Relaxed structures from a DFT study of Bi on N's site at the I2 stacking fault on (0001) in GaN (P63mc)

They can include metastable forms and reference structures, such as a clean host or a free molecule. Learned potentials proposed many of the starting structures, and made any amorphous part.

A guest at one site (BiGa120N119), relaxed in r2SCAN:
240
Lattice="9.551 -5.5143 0 0 11.0286 0 -1.5918 -0.9191 25.9299" pbc="T T T"
N 4.775 -2.756 1.933
N 7.961 -2.756 1.94
N 0.001 0 1.943
N 3.184 -0.001 1.94
N 6.368 0 1.935
N 1.592 2.758 1.94
N 4.777 2.758 1.933
N 7.958 2.757 1.94
N 0 5.513 1.933
N 3.184 5.514 1.935
N 6.367 5.513 1.94
N 1.594 8.272 1.94
Ga 6.365 -3.674 2.567
Ga 1.593 -0.919 2.577
Ga 4.779 -0.921 2.571
Ga 7.96 -0.915 2.571
Ga 0.001 1.839 2.577
Ga 3.187 1.84 2.567
Ga 6.364 1.836 2.571
Ga 1.592 4.599 2.571
Ga 4.773 4.593 2.571
Ga 7.959 4.595 2.576
Ga 0.001 7.349 2.567
Ga 3.188 7.351 2.571
N 6.361 -3.672 4.51
N 1.595 -0.92 4.528
N 4.783 -0.923 4.517
N 7.959 -0.911 4.517
N 0.001 1.841 4.528
N 3.191 1.842 4.51
N 6.361 1.834 4.517
N 1.593 4.603 4.517
N 4.769 4.592 4.517
N 7.957 4.594 4.528
N 0.001 7.345 4.51
N 3.191 7.349 4.517
Ga 7.946 -2.748 5.141
Ga 3.198 0.007 5.141
Ga 7.959 2.741 5.14
Ga 1.606 2.766 5.141
Ga 6.354 5.522 5.14
Ga 1.593 8.256 5.141
Ga 4.774 -2.756 5.165
Ga 0 0 5.159
Ga 6.368 0 5.165
Ga 4.778 2.758 5.165
Ga 0 5.512 5.165
Ga 3.184 5.514 5.165
N 4.772 -2.755 7.116
N 7.933 -2.739 7.081
N 0 0 7.128
N 3.213 0.015 7.081
N 6.368 0 7.115
N 7.958 2.725 7.081
N 1.619 2.775 7.081
N 4.78 2.76 7.116
N 0 5.51 7.116
N 3.184 5.515 7.115
N 6.339 5.529 7.081
N 1.594 8.24 7.081
Ga 1.65 -0.952 7.662
Ga 0 1.905 7.662
Ga 7.902 4.562 7.661
Ga 6.365 -3.674 7.754
Ga 4.782 -0.919 7.759
Ga 7.957 -0.914 7.759
Ga 3.187 1.84 7.754
Ga 6.365 1.833 7.759
Ga 1.595 4.601 7.759
Ga 4.77 4.596 7.759
Ga 0 7.349 7.754
Ga 3.187 7.348 7.759
N 1.671 -0.964 9.589
N 0 1.929 9.589
N 7.881 4.55 9.589
N 6.369 -3.676 9.712
N 4.782 -0.92 9.71
N 7.958 -0.913 9.71
N 3.183 1.838 9.712
N 6.364 1.834 9.71
N 1.594 4.601 9.71
N 4.77 4.594 9.71
N 3.188 7.348 9.71
N 0 7.354 9.712
Ga 0 0 9.843
Ga 4.773 -2.755 10.356
Ga 7.955 -2.754 10.356
Ga 3.189 0.003 10.356
Ga 6.368 0 10.35
Ga 1.597 2.761 10.356
Ga 4.779 2.759 10.356
Ga 7.959 2.751 10.356
Ga 0 5.511 10.356
Ga 3.184 5.515 10.35
Ga 6.363 5.517 10.356
Ga 1.593 8.266 10.356
N 4.751 -2.742 12.316
N 7.883 -2.646 12.324
Bi 0.001 0 12.266
N 3.319 0.011 12.324
N 6.368 0 12.303
N 7.902 2.635 12.324
N 4.801 2.772 12.316
N 1.669 2.868 12.324
N 0 5.485 12.316
N 3.184 5.515 12.303
N 6.233 5.526 12.324
N 1.65 8.15 12.324
Ga 3.164 -1.826 12.97
Ga 6.297 -1.782 12.973
Ga 7.947 0.83 12.973
Ga 4.859 0.953 12.973
Ga 0 3.653 12.97
Ga 3.255 3.732 12.973
Ga 6.388 3.688 12.97
Ga 1.605 6.345 12.973
Ga 4.692 6.467 12.973
Ga 7.605 -4.391 13.123
Ga 1.947 1.124 13.123
Ga 0 8.782 13.123
N 3.174 -1.832 14.928
N 6.34 -1.828 14.936
N 4.799 0.938 14.936
N 7.964 0.89 14.936
N 0 3.665 14.928
N 3.212 3.687 14.936
N 6.378 3.682 14.928
N 1.587 6.404 14.936
N 4.753 6.452 14.936
N 7.884 -4.551 15.046
N 1.668 0.963 15.046
N 0 9.103 15.046
Ga 1.591 -0.918 15.58
Ga 4.76 -0.899 15.58
Ga 7.95 -0.943 15.58
Ga 0 1.837 15.58
Ga 6.393 1.842 15.58
Ga 1.601 4.572 15.58
Ga 4.792 4.615 15.58
Ga 7.96 4.596 15.58
Ga 3.159 7.356 15.58
Ga 6.303 -3.639 15.653
Ga 3.249 1.876 15.653
Ga 0 7.278 15.653
N 1.591 -0.918 17.536
N 4.769 -0.911 17.533
N 7.955 -0.929 17.533
N 0 1.837 17.536
N 6.378 1.84 17.533
N 1.596 4.586 17.533
N 4.782 4.604 17.533
N 7.961 4.596 17.536
N 3.173 7.354 17.533
N 6.343 -3.662 17.581
N 3.209 1.852 17.581
N 0 7.324 17.581
Ga 7.955 -4.593 18.167
Ga 3.179 -1.835 18.173
Ga 6.358 -1.825 18.189
Ga 1.596 0.922 18.167
Ga 4.791 0.921 18.189
Ga 7.953 0.905 18.189
Ga 0 3.671 18.173
Ga 3.193 3.689 18.189
Ga 6.372 3.679 18.173
Ga 1.598 6.419 18.189
Ga 4.76 6.435 18.189
Ga 0 9.186 18.167
N 7.958 -4.595 20.118
N 3.185 -1.838 20.122
N 6.366 -1.833 20.132
N 1.593 0.92 20.118
N 4.781 0.918 20.132
N 7.956 0.915 20.132
N 0 3.677 20.122
N 3.186 3.682 20.132
N 6.367 3.676 20.122
N 1.596 6.429 20.132
N 4.771 6.432 20.132
N 0 9.189 20.119
Ga 6.367 -3.676 20.755
Ga 1.591 -0.918 20.753
Ga 4.773 -0.919 20.765
Ga 7.96 -0.921 20.765
Ga 0 1.837 20.753
Ga 3.184 1.838 20.755
Ga 6.369 1.84 20.765
Ga 1.591 4.593 20.765
Ga 4.778 4.596 20.765
Ga 7.961 4.596 20.754
Ga 0 7.352 20.755
Ga 3.183 7.354 20.765
N 6.368 -3.676 22.704
N 1.591 -0.919 22.702
N 4.775 -0.919 22.709
N 7.96 -0.92 22.71
N 0 1.837 22.702
N 3.184 1.838 22.704
N 6.369 1.84 22.71
N 1.592 4.594 22.709
N 4.778 4.595 22.71
N 7.96 4.595 22.703
N 0 7.353 22.704
N 3.184 7.353 22.71
Ga 7.96 -4.596 23.338
Ga 3.182 -1.837 23.341
Ga 6.367 -1.839 23.34
Ga 1.592 0.919 23.338
Ga 4.776 0.92 23.34
Ga 7.961 0.92 23.342
Ga 0.001 3.674 23.341
Ga 3.185 3.676 23.34
Ga 6.37 3.678 23.343
Ga 1.591 6.434 23.34
Ga 4.777 6.434 23.342
Ga 0 9.191 23.338
N 7.96 -4.596 25.287
N 3.183 -1.837 25.287
N 6.367 -1.839 25.286
N 1.592 0.919 25.286
N 4.777 0.92 25.286
N 7.96 0.92 25.288
N 0.001 3.675 25.287
N 3.185 3.677 25.286
N 6.369 3.677 25.29
N 1.591 6.433 25.286
N 4.777 6.433 25.288
N 0 9.191 25.287
Ga 3.183 -3.676 25.918
Ga 6.369 -3.676 25.922
Ga -1.591 -0.919 25.924
Ga 1.592 -0.919 25.922
Ga 4.776 -0.919 25.919
Ga 0 1.838 25.922
Ga 3.184 1.838 25.918
Ga 6.367 1.839 25.923
Ga -1.591 4.594 25.918
Ga 1.592 4.595 25.919
Ga 4.776 4.595 25.923
Ga 0.001 7.353 25.922

A guest at one site (BiGa120N119), relaxed in r2SCAN:
240
Lattice="9.551 -5.5143 0 0 11.0286 0 -1.5918 -0.9191 25.9299" pbc="T T T"
Ga 4.776 -2.755 0.004
Ga 7.962 -2.758 0.004
Ga 0.002 0.001 0.003
Ga 3.184 0.002 0.002
Ga 6.366 0.001 0.001
Ga 1.594 2.757 0.002
Ga 4.775 2.757 0
Ga 7.959 2.757 0.004
Ga 0.002 5.514 0.004
Ga 3.184 5.513 0.001
Ga 6.367 5.514 0.004
Ga 1.593 8.274 0.004
N 4.777 -2.756 1.949
N 7.961 -2.758 1.949
N 3.185 0.001 1.95
N 6.367 0 1.947
N 1.593 2.758 1.949
N 4.775 2.757 1.946
N 7.959 2.757 1.949
N 0.002 5.515 1.949
N 3.184 5.514 1.947
N 6.367 5.514 1.949
N 1.592 8.273 1.949
N 0.001 0.001 1.95
Ga 6.368 -3.676 2.582
Ga 1.593 -0.919 2.585
Ga 4.777 -0.919 2.585
Ga 7.96 -0.919 2.581
Ga 0.001 1.839 2.585
Ga 3.185 1.839 2.584
Ga 6.367 1.838 2.581
Ga 1.593 4.596 2.585
Ga 4.776 4.595 2.581
Ga 7.959 4.595 2.584
Ga 0.001 7.353 2.582
Ga 3.184 7.353 2.581
N 6.369 -3.676 4.527
N 1.593 -0.92 4.532
N 4.779 -0.92 4.532
N 7.96 -0.919 4.526
N 0 1.839 4.532
N 3.186 1.839 4.532
N 6.367 1.838 4.526
N 1.593 4.598 4.532
N 4.775 4.595 4.526
N 7.957 4.594 4.531
N 0.001 7.354 4.527
N 3.184 7.353 4.526
Ga 4.777 -2.761 5.163
Ga 7.957 -2.755 5.164
Ga -0.001 -0.001 5.162
Ga 3.186 -0.001 5.163
Ga 6.372 0.002 5.163
Ga 1.593 2.76 5.163
Ga 4.779 2.759 5.165
Ga 7.959 2.753 5.163
Ga -0.003 5.517 5.163
Ga 3.188 5.517 5.163
Ga 6.364 5.516 5.163
Ga 1.593 8.268 5.164
N 4.779 -2.767 7.107
N 7.954 -2.753 7.111
N -0.005 -0.003 7.11
N 3.19 -0.003 7.11
N 6.378 0.003 7.108
N 7.957 2.748 7.107
N 1.593 2.764 7.11
N 4.782 2.761 7.111
N -0.006 5.522 7.107
N 3.192 5.522 7.108
N 6.358 5.517 7.107
N 1.593 8.265 7.111
Ga 1.593 -0.925 7.732
Ga 4.795 -0.929 7.724
Ga -0.005 1.842 7.732
Ga 3.19 1.842 7.732
Ga 1.593 4.617 7.724
Ga 7.941 4.585 7.724
Ga 6.369 -3.679 7.758
Ga 7.963 -0.918 7.758
Ga 6.367 1.835 7.758
Ga 4.773 4.596 7.758
Ga -0.002 7.355 7.758
Ga 3.187 7.355 7.758
N 6.375 -3.684 9.71
N 1.593 -0.922 9.678
N 4.819 -0.943 9.66
N 7.971 -0.921 9.71
N -0.002 1.84 9.678
N 3.188 1.84 9.679
N 6.361 1.83 9.71
N 1.593 4.645 9.66
N 4.765 4.593 9.71
N 7.917 4.571 9.66
N -0.003 7.363 9.71
N 3.188 7.363 9.71
Ga -0.048 -0.028 10.243
Ga 3.233 -0.028 10.243
Ga 1.593 2.814 10.243
Ga 4.787 -2.76 10.348
Ga 6.376 -0.008 10.348
Ga 7.949 2.754 10.348
Ga 0.004 5.526 10.348
Ga 3.181 5.526 10.348
Ga 6.36 5.506 10.348
Ga 7.965 -2.76 10.351
Ga 4.771 2.754 10.351
Ga 1.592 8.278 10.351
N -0.072 -0.042 12.172
N 3.257 -0.042 12.172
N 1.592 2.841 12.172
N 4.785 -2.758 12.302
N 7.963 -2.758 12.312
N 6.373 -0.007 12.302
N 4.773 2.756 12.312
N 7.951 2.756 12.302
N 0.004 5.523 12.302
N 3.181 5.523 12.302
N 6.363 5.508 12.302
N 1.592 8.275 12.312
Ga 1.593 0.919 12.454
Ga 7.955 -4.595 12.948
Ga 3.187 -1.842 12.948
Ga 4.781 0.919 12.948
Ga 7.96 0.919 12.939
Ga -0.001 3.681 12.948
Ga 3.186 3.681 12.948
Ga 4.776 6.434 12.939
Ga -0.002 9.187 12.948
Ga 6.368 -1.838 12.96
Ga 6.368 3.677 12.96
Ga 1.592 6.434 12.96
N 7.825 -4.59 14.917
N 3.247 -1.957 14.917
N 6.345 -1.825 14.922
Bi 1.593 0.919 14.86
N 4.911 0.925 14.917
N 7.96 0.919 14.89
N 6.39 3.69 14.922
N -0.071 3.79 14.917
N 3.256 3.791 14.917
N 1.592 6.408 14.922
N 4.776 6.434 14.89
N -0.062 9.071 14.917
Ga 6.284 -3.65 15.569
Ga 4.757 -0.908 15.58
Ga 7.895 -0.859 15.569
Ga 6.452 1.864 15.569
Ga 1.592 4.573 15.58
Ga 7.979 4.607 15.58
Ga 4.841 4.655 15.569
Ga -0.019 7.267 15.569
Ga 3.204 7.267 15.569
Ga 1.592 -1.334 15.709
Ga -0.359 2.046 15.709
Ga 3.544 2.046 15.709
N 6.351 -3.669 17.53
N 4.77 -0.915 17.538
N 7.945 -0.907 17.53
N 6.385 1.845 17.53
N 1.592 4.588 17.538
N 4.791 4.607 17.53
N 7.966 4.599 17.538
N -0.002 7.334 17.53
N 3.187 7.334 17.53
N 1.592 -1.004 17.627
N -0.073 1.881 17.627
N 3.258 1.881 17.627
Ga 1.592 0.919 18.104
Ga 7.922 -4.604 18.216
Ga 3.211 -1.866 18.216
Ga 6.364 -1.836 18.176
Ga 4.814 0.911 18.216
Ga 7.96 0.919 18.187
Ga -0.011 3.714 18.216
Ga 3.196 3.714 18.216
Ga 6.372 3.679 18.176
Ga 1.592 6.429 18.176
Ga 4.776 6.434 18.187
Ga -0.026 9.162 18.216
N 6.371 -1.84 20.128
N 1.593 0.919 20.085
N 7.96 0.919 20.134
N 6.365 3.675 20.128
N 1.592 6.437 20.128
N 4.776 6.434 20.134
N 7.945 -4.603 20.154
N 3.199 -1.846 20.154
N 4.791 0.911 20.154
N 0.001 3.693 20.154
N 3.185 3.693 20.154
N -0.014 9.182 20.154
Ga 1.592 -0.915 20.747
Ga 0.004 1.836 20.747
Ga 3.181 1.836 20.747
Ga 6.363 -3.672 20.779
Ga 4.785 -0.924 20.784
Ga 7.954 -0.916 20.779
Ga 6.373 1.842 20.779
Ga 1.592 4.606 20.784
Ga 4.782 4.598 20.779
Ga 7.951 4.59 20.784
Ga 0.001 7.346 20.779
Ga 3.184 7.346 20.779
N 6.366 -3.673 22.723
N 1.592 -0.917 22.702
N 4.778 -0.92 22.726
N 7.956 -0.918 22.723
N 0.002 1.837 22.702
N 3.183 1.837 22.702
N 6.371 1.841 22.723
N 1.592 4.598 22.726
N 4.78 4.596 22.723
N 7.958 4.594 22.726
N 0.002 7.349 22.723
N 3.183 7.349 22.723
Ga 7.963 -4.593 23.348
Ga 3.181 -1.837 23.348
Ga 1.592 0.919 23.343
Ga 4.774 0.922 23.348
Ga 0 3.673 23.348
Ga 3.185 3.673 23.348
Ga 0.004 9.192 23.348
Ga 6.368 -1.838 23.361
Ga 7.96 0.919 23.358
Ga 6.369 3.677 23.361
Ga 1.593 6.433 23.361
Ga 4.776 6.434 23.358
N 7.961 -4.594 25.296
N 3.183 -1.837 25.296
N 6.368 -1.838 25.304
N 1.592 0.919 25.292
N 4.775 0.92 25.295
N 7.96 0.919 25.302
N 0 3.675 25.296
N 3.185 3.675 25.295
N 6.368 3.677 25.304
N 1.593 6.434 25.304
N 4.776 6.434 25.302
N 0.002 9.192 25.296

A guest at one site (BiGa120N119), relaxed in r2SCAN:
240
Lattice="9.551 -5.5143 0 0 11.0286 0 -1.5918 -0.9191 25.9299" pbc="T T T"
N 4.776 -2.767 1.925
N 7.952 -2.753 1.925
N -0.006 -0.004 1.916
N 3.184 -0.005 1.934
N 6.374 -0.004 1.916
N 1.588 2.759 1.934
N 4.78 2.759 1.934
N 7.967 2.761 1.925
N -0.007 5.518 1.925
N 3.184 5.521 1.916
N 6.376 5.518 1.925
N 1.593 8.262 1.925
Ga 1.579 -0.929 2.547
Ga 4.79 -0.929 2.547
Ga -0.014 1.83 2.547
Ga 6.383 1.83 2.547
Ga 1.591 4.611 2.547
Ga 4.777 4.611 2.547
Ga 6.368 -3.677 2.573
Ga 7.96 -0.92 2.573
Ga 3.184 1.837 2.56
Ga 7.96 4.595 2.573
Ga 0.001 7.352 2.573
Ga 3.184 7.352 2.573
N 6.368 -3.677 4.521
N 1.565 -0.939 4.487
N 4.803 -0.939 4.487
N 7.959 -0.919 4.525
N -0.03 1.824 4.487
N 3.184 1.837 4.524
N 6.398 1.824 4.487
N 1.589 4.628 4.487
N 4.779 4.628 4.487
N 7.961 4.595 4.525
N 0.001 7.352 4.521
N 3.184 7.35 4.525
Ga 3.184 -0.065 5.06
Ga 1.537 2.788 5.06
Ga 4.831 2.788 5.06
Ga 4.778 -2.766 5.166
Ga 7.952 -2.755 5.166
Ga 0.003 0.001 5.167
Ga 6.365 0.001 5.167
Ga 7.967 2.759 5.166
Ga -0.005 5.519 5.166
Ga 3.184 5.511 5.167
Ga 6.374 5.519 5.166
Ga 1.591 8.263 5.166
N 3.184 -0.087 6.982
N 1.518 2.799 6.982
N 4.85 2.799 6.982
N 4.773 -2.772 7.116
N 7.949 -2.748 7.116
N 0.02 0.01 7.13
N 6.349 0.01 7.13
N 7.97 2.766 7.116
N -0.013 5.518 7.116
N 3.184 5.491 7.13
N 6.382 5.518 7.116
N 1.595 8.257 7.116
Ga 3.184 1.837 7.253
Ga 6.368 -3.677 7.759
Ga 1.609 -0.932 7.763
Ga 4.759 -0.932 7.763
Ga 7.945 -0.911 7.765
Ga -0.001 1.858 7.763
Ga 6.37 1.858 7.763
Ga 1.573 4.586 7.763
Ga 4.795 4.586 7.763
Ga 7.974 4.603 7.765
Ga 3.184 7.335 7.765
Ga 0 7.352 7.759
N 6.368 -3.677 9.71
N 1.547 -1.046 9.729
N 4.821 -1.046 9.729
N 7.925 -0.9 9.723
Bi 3.184 1.838 9.679
N -0.131 1.862 9.729
N 6.5 1.862 9.729
N 7.994 4.615 9.723
N 1.506 4.696 9.729
N 4.863 4.697 9.729
N 3.184 7.312 9.723
N 0.001 7.352 9.71
Ga 4.785 -2.851 10.377
Ga 7.875 -2.719 10.377
Ga 0.033 0.018 10.363
Ga 6.335 0.018 10.363
Ga 8.045 2.795 10.377
Ga 3.184 5.476 10.363
Ga -0.076 5.568 10.377
Ga 6.444 5.568 10.377
Ga 1.584 8.178 10.377
Ga 3.184 -0.407 10.546
Ga 1.24 2.96 10.546
Ga 5.128 2.96 10.546
N 4.77 -2.788 12.341
N 7.936 -2.737 12.341
N 0.016 0.008 12.324
N 6.353 0.008 12.324
N 7.983 2.777 12.341
N -0.029 5.524 12.341
N 3.184 5.496 12.324
N 6.397 5.524 12.341
N 1.598 8.24 12.341
N 3.184 -0.089 12.464
N 1.516 2.801 12.464
N 4.852 2.801 12.464
Ga 7.979 -4.577 12.978
Ga 6.341 -1.831 12.978
Ga 1.592 0.918 12.993
Ga 4.776 0.918 12.993
Ga 7.94 0.938 12.978
Ga 3.184 3.676 12.993
Ga 1.585 6.406 12.978
Ga 4.783 6.406 12.978
Ga 0.027 9.197 12.978
Ga 3.184 -1.917 13.061
Ga -0.068 3.715 13.061
Ga 6.436 3.715 13.062
N 7.969 -4.588 14.933
N 6.356 -1.835 14.933
N 7.951 0.926 14.933
N 1.59 6.421 14.933
N 4.778 6.421 14.933
N 0.012 9.194 14.933
N 3.184 -1.871 14.99
N 1.591 0.918 14.95
N 4.777 0.918 14.95
N -0.028 3.692 14.99
N 3.184 3.676 14.95
N 6.396 3.692 14.99
Ga 6.368 -3.677 15.571
Ga 1.597 -0.92 15.589
Ga 4.771 -0.92 15.589
Ga 7.934 -0.905 15.598
Ga 0.002 1.842 15.589
Ga 3.184 1.837 15.585
Ga 6.366 1.842 15.589
Ga 1.589 4.591 15.589
Ga 4.779 4.591 15.589
Ga 7.985 4.609 15.598
Ga 3.184 7.322 15.598
Ga 0 7.352 15.571
N 6.368 -3.677 17.523
N 1.593 -0.92 17.535
N 4.775 -0.92 17.535
N 7.95 -0.914 17.541
N 0.001 1.838 17.535
N 3.184 1.837 17.533
N 6.367 1.839 17.535
N 1.591 4.594 17.535
N 4.777 4.593 17.535
N 7.969 4.6 17.541
N 3.184 7.341 17.541
N 0 7.352 17.523
Ga 7.96 -4.591 18.17
Ga 3.184 -1.843 18.165
Ga 6.363 -1.841 18.17
Ga 1.593 0.919 18.169
Ga 4.775 0.919 18.168
Ga 7.959 0.923 18.169
Ga -0.003 3.678 18.165
Ga 3.184 3.675 18.168
Ga 6.372 3.678 18.164
Ga 1.588 6.43 18.17
Ga 4.78 6.43 18.169
Ga 0.005 9.188 18.17
N 7.96 -4.594 20.115
N 3.184 -1.84 20.112
N 6.366 -1.84 20.115
N 1.592 0.918 20.115
N 4.776 0.918 20.115
N 7.96 0.92 20.114
N -0.001 3.676 20.112
N 3.184 3.675 20.115
N 6.369 3.676 20.112
N 1.59 6.432 20.115
N 4.778 6.432 20.114
N 0.002 9.189 20.115
Ga 1.593 -0.92 20.749
Ga 4.775 -0.92 20.748
Ga 7.959 -0.919 20.746
Ga 0.001 1.838 20.749
Ga 3.184 1.837 20.75
Ga 6.367 1.838 20.747
Ga 1.591 4.593 20.748
Ga 4.777 4.594 20.747
Ga 7.961 4.595 20.748
Ga 3.184 7.351 20.746
Ga 6.368 -3.677 20.75
Ga 0 7.352 20.75
N 6.368 -3.678 22.695
N 1.593 -0.919 22.696
N 4.775 -0.92 22.695
N 7.96 -0.92 22.692
N 0.001 1.837 22.696
N 3.184 1.837 22.696
N 6.367 1.837 22.693
N 1.592 4.594 22.695
N 4.776 4.594 22.693
N 7.961 4.595 22.694
N 0 7.352 22.695
N 3.185 7.352 22.692
Ga 7.96 -4.595 23.33
Ga 3.184 -1.84 23.33
Ga 6.368 -1.839 23.326
Ga 1.592 0.918 23.332
Ga 4.776 0.919 23.329
Ga 7.959 0.918 23.327
Ga 0 3.676 23.33
Ga 3.185 3.675 23.329
Ga 6.368 3.675 23.325
Ga 1.593 6.433 23.326
Ga 4.776 6.432 23.327
Ga 0.001 9.19 23.33
N 7.959 -4.595 25.277
N 3.184 -1.841 25.277
N 6.369 -1.839 25.27
N 1.592 0.918 25.28
N 4.777 0.92 25.277
N 7.96 0.918 25.272
N -0.001 3.676 25.277
N 3.186 3.676 25.277
N 6.367 3.675 25.27
N 1.593 6.434 25.27
N 4.776 6.433 25.272
N 0.001 9.188 25.277
Ga 6.364 -3.674 25.909
Ga 1.592 -0.921 25.913
Ga 4.779 -0.921 25.903
Ga 7.956 -0.918 25.909
Ga -0.001 1.838 25.913
Ga 3.185 1.838 25.912
Ga 6.371 1.84 25.909
Ga 1.592 4.598 25.903
Ga 4.78 4.596 25.909
Ga 7.957 4.593 25.904
Ga 0.001 7.347 25.909
Ga 3.184 7.347 25.909
